Relaxed structures from a DFT study of monolayer InSe on a polar monolayer of α-In2Se3-type Ga2Te3; 1×1 on 1×1 cells, the polar layer strained to fit

They can include metastable forms, forms that only their symmetry keeps from distorting, and reference structures, such as a clean host or a free molecule. Many lattices were held, and may come from another functional.

A free-standing sheet (2 Ga and 3 Te atoms), relaxed in r2SCAN+rVV10 with the lattice free:
5
Lattice="3.5448 -2.0466 0 3.5448 2.0466 0 0 0 21" pbc="T T F"
Te 0 0 7.057
Ga 2.363 0 8.299
Te 2.363 0 10.846
Ga 4.726 0 12.563
Te 0 0 13.943

A free-standing sheet (2 Ga and 3 Te atoms), relaxed in r2SCAN+rVV10:
5
Lattice="3.4685 -2.0026 0 3.4685 2.0026 0 0 0 21" pbc="T T F"
Te 0 0 7.018
Ga 2.312 0 8.299
Te 2.312 0 10.84
Ga 4.625 0 12.571
Te 0 0 13.979

A free-standing sheet (2 Ga and 3 Te atoms), relaxed in rev-vdW-DF2 with the lattice free:
5
Lattice="3.5668 -2.0593 0 3.5668 2.0593 0 0 0 21" pbc="T T F"
Te 0 0 7.016
Ga 2.378 0 8.282
Te 2.378 0 10.857
Ga 4.756 0 12.577
Te 0 0 13.976

A free-standing sheet (2 Ga and 3 Te atoms), relaxed in rev-vdW-DF2:
5
Lattice="3.4942 -2.0174 0 3.4942 2.0174 0 0 0 21" pbc="T T F"
Te 0 0 6.982
Ga 2.329 0 8.284
Te 2.329 0 10.855
Ga 4.659 0 12.59
Te 0 0 14.015

A free-standing sheet (2 Ga, 2 In, 2 Se and 3 Te atoms), loosely relaxed in rev-vdW-DF2:
9
Lattice="3.4942 -2.0174 0 3.4942 2.0174 0 0 0 30" pbc="T T F"
Te 4.659 0 6.826
Ga 0 0 8.127
Te 0 0 10.7
Ga 2.329 0 12.44
Te 4.659 0 13.873
Se 4.659 0 17.768
In 0 0 19.071
In 0 0 21.873
Se 4.659 0 23.172

A free-standing sheet (2 Ga, 2 In, 2 Se and 3 Te atoms), loosely relaxed in rev-vdW-DF2:
9
Lattice="3.4942 -2.0174 0 3.4942 2.0174 0 0 0 30" pbc="T T F"
Te 4.659 0 7.17
Ga 0 0 8.471
Te 0 0 11.046
Ga 2.329 0 12.793
Te 4.659 0 14.227
Se 2.329 0 17.425
In 4.659 0 18.732
In 4.659 0 21.537
Se 2.329 0 22.836

A free-standing sheet (2 Ga, 2 In, 2 Se and 3 Te atoms), loosely relaxed in rev-vdW-DF2:
9
Lattice="3.4942 -2.0174 0 3.4942 2.0174 0 0 0 30" pbc="T T F"
Te 4.659 0 7.211
Ga 0 0 8.512
Te 0 0 11.085
Ga 2.329 0 12.825
Te 4.659 0 14.257
Se 2.329 0 17.382
In 0 0 18.687
In 0 0 21.49
Se 2.329 0 22.789

A free-standing sheet (2 Ga, 2 In, 2 Se and 3 Te atoms), loosely relaxed in rev-vdW-DF2:
9
Lattice="3.4942 -2.0174 0 3.4942 2.0174 0 0 0 30" pbc="T T F"
Te 4.659 0 7.175
Ga 0 0 8.477
Te 0 0 11.051
Ga 2.329 0 12.797
Te 4.659 0 14.227
Se 0 0 17.417
In 4.659 0 18.727
In 4.659 0 21.533
Se 0 0 22.832

A free-standing sheet (2 Ga, 2 In, 2 Se and 3 Te atoms), loosely relaxed in rev-vdW-DF2:
9
Lattice="3.4942 -2.0174 0 3.4942 2.0174 0 0 0 30" pbc="T T F"
Te 4.659 0 6.828
Ga 0 0 8.129
Te 0 0 10.702
Ga 2.329 0 12.443
Te 4.659 0 13.875
Se 4.659 0 17.766
In 2.329 0 19.068
In 2.329 0 21.87
Se 4.659 0 23.169

A free-standing sheet (2 Ga, 2 In, 2 Se and 3 Te atoms), relaxed in r2SCAN+rVV10:
9
Lattice="3.4685 -2.0026 0 3.4685 2.0026 0 0 0 30" pbc="T T F"
Te 4.625 0 7.213
Ga 0 0 8.493
Te 0 0 11.035
Ga 2.312 0 12.767
Te 4.625 0 14.176
Se 0 0 17.454
In 2.312 0 18.736
In 2.312 0 21.525
Se 0 0 22.805

A free-standing sheet (2 Ga, 2 In, 2 Se and 3 Te atoms), loosely relaxed in rev-vdW-DF2:
9
Lattice="3.4942 -2.0174 0 3.4942 2.0174 0 0 0 30" pbc="T T F"
Te 2.329 0 7.162
Ga 0 0 8.594
Te 4.659 0 10.339
Ga 4.659 0 12.918
Te 2.329 0 14.219
Se 4.659 0 17.428
In 0 0 18.735
In 0 0 21.542
Se 4.659 0 22.837

A free-standing sheet (2 Ga, 2 In, 2 Se and 3 Te atoms), loosely relaxed in rev-vdW-DF2:
9
Lattice="3.4942 -2.0174 0 3.4942 2.0174 0 0 0 30" pbc="T T F"
Te 2.329 0 6.808
Ga 0 0 8.237
Te 4.659 0 9.976
Ga 4.659 0 12.55
Te 2.329 0 13.853
Se 2.329 0 17.786
In 4.659 0 19.091
In 4.659 0 21.894
Se 2.329 0 23.191

A free-standing sheet (2 Ga, 2 In, 2 Se and 3 Te atoms), loosely relaxed in rev-vdW-DF2:
9
Lattice="3.4942 -2.0174 0 3.4942 2.0174 0 0 0 30" pbc="T T F"
Te 2.329 0 7.161
Ga 0 0 8.593
Te 4.659 0 10.337
Ga 4.659 0 12.916
Te 2.329 0 14.213
Se 0 0 17.429
In 2.329 0 18.739
In 2.329 0 21.545
Se 0 0 22.84

A free-standing sheet (2 Ga, 2 In, 2 Se and 3 Te atoms), loosely relaxed in rev-vdW-DF2:
9
Lattice="3.4942 -2.0174 0 3.4942 2.0174 0 0 0 30" pbc="T T F"
Te 2.329 0 6.808
Ga 0 0 8.237
Te 4.659 0 9.975
Ga 4.659 0 12.55
Te 2.329 0 13.852
Se 2.329 0 17.786
In 0 0 19.092
In 0 0 21.895
Se 2.329 0 23.191

A free-standing sheet (2 Ga, 2 In, 2 Se and 3 Te atoms), loosely relaxed in rev-vdW-DF2:
9
Lattice="3.4942 -2.0174 0 3.4942 2.0174 0 0 0 30" pbc="T T F"
Te 2.329 0 7.144
Ga 0 0 8.576
Te 4.659 0 10.32
Ga 4.659 0 12.899
Te 2.329 0 14.199
Se 4.659 0 17.451
In 2.329 0 18.759
In 2.329 0 21.565
Se 4.659 0 22.861

A free-standing sheet (2 Ga, 2 In, 2 Se and 3 Te atoms), relaxed in r2SCAN+rVV10:
9
Lattice="3.4685 -2.0026 0 3.4685 2.0026 0 0 0 30" pbc="T T F"
Te 2.312 0 7.195
Ga 0 0 8.603
Te 4.625 0 10.334
Ga 4.625 0 12.877
Te 2.312 0 14.157
Se 0 0 17.477
In 4.625 0 18.758
In 4.625 0 21.547
Se 0 0 22.827

A free-standing sheet (2 Ga, 2 In, 2 Se and 3 Te atoms), relaxed in rev-vdW-DF2:
9
Lattice="3.4942 -2.0174 0 3.4942 2.0174 0 0 0 30" pbc="T T F"
Te 4.659 0 7.217
Ga 0 0 8.518
Te 0 0 11.091
Ga 2.329 0 12.833
Te 4.659 0 14.263
Se 0 0 17.372
In 2.329 0 18.678
In 2.329 0 21.483
Se 0 0 22.782

A free-standing sheet (2 Ga, 2 In, 2 Se and 3 Te atoms), relaxed in rev-vdW-DF2:
9
Lattice="3.4942 -2.0174 0 3.4942 2.0174 0 0 0 30" pbc="T T F"
Te 2.329 0 7.181
Ga 0 0 8.613
Te 4.659 0 10.357
Ga 4.659 0 12.936
Te 2.329 0 14.235
Se 0 0 17.406
In 4.659 0 18.712
In 4.659 0 21.519
Se 0 0 22.815

A free-standing sheet (2 Ga and 3 Te atoms), relaxed in optB86b-vdW with the lattice free:
5
Lattice="3.5587 -2.0546 0 3.5587 2.0546 0 0 0 21" pbc="T T F"
Te 0 0 7.019
Ga 2.372 0 8.285
Te 2.372 0 10.857
Ga 4.745 0 12.574
Te 0 0 13.973

A free-standing sheet (2 Ga and 3 Te atoms), relaxed in optB86b-vdW:
5
Lattice="3.4831 -2.011 0 3.4831 2.011 0 0 0 21" pbc="T T F"
Te 0 0 6.983
Ga 2.322 0 8.287
Te 2.322 0 10.855
Ga 4.644 0 12.588
Te 0 0 14.014

A free-standing sheet (2 Ga, 2 In, 2 Se and 3 Te atoms), relaxed in optB86b-vdW:
9
Lattice="3.4831 -2.011 0 3.4831 2.011 0 0 0 30" pbc="T T F"
Te 4.644 0 7.212
Ga 0 0 8.516
Te 0 0 11.086
Ga 2.322 0 12.826
Te 4.644 0 14.257
Se 0 0 17.373
In 2.322 0 18.684
In 2.322 0 21.482
Se 0 0 22.787

A free-standing sheet (2 Ga, 2 In, 2 Se and 3 Te atoms), relaxed in optB86b-vdW:
9
Lattice="3.4831 -2.011 0 3.4831 2.011 0 0 0 30" pbc="T T F"
Te 2.322 0 7.178
Ga 0 0 8.611
Te 4.644 0 10.352
Ga 4.644 0 12.928
Te 2.322 0 14.23
Se 0 0 17.405
In 4.644 0 18.716
In 4.644 0 21.516
Se 0 0 22.818
